Relaxed point defects in Ti4TaN4 (I4/m)

Each is one defect in a periodic cell, named by the atoms that it adds and removes. Nearby atoms may have rearranged, and its site needn't be the most stable one. Unless it was free, the lattice is the bulk crystal's, which may come from another functional.

One interstitial H atom (HN8Ta2Ti8), relaxed in r2SCAN with the lattice free:
19
Lattice="3.348 -3.3495 2.135 3.3456 3.3448 2.1314 -6.6963 0.0001 4.2706" pbc="T T T"
Ta 3.292 -3.323 2.159
N 2.61 -1.292 2.176
Ti -2.099 -0.638 2.171
Ti 1.985 0.686 2.175
Ti -1.367 -2.667 4.307
N 0.624 -2.01 4.305
Ti -4.062 -1.289 4.314
Ti 2.626 -1.277 4.304
N -2.086 -0.65 4.306
N 4.606 -0.662 4.31
Ta -0.058 0.022 4.322
N -4.725 0.698 4.311
N 1.973 0.705 4.303
Ti -2.749 1.337 4.303
Ti 3.953 1.321 4.309
N -0.733 2.05 4.305
Ti -2.096 -0.634 6.444
H -0.059 0.022 6.442
N -2.732 1.343 6.443
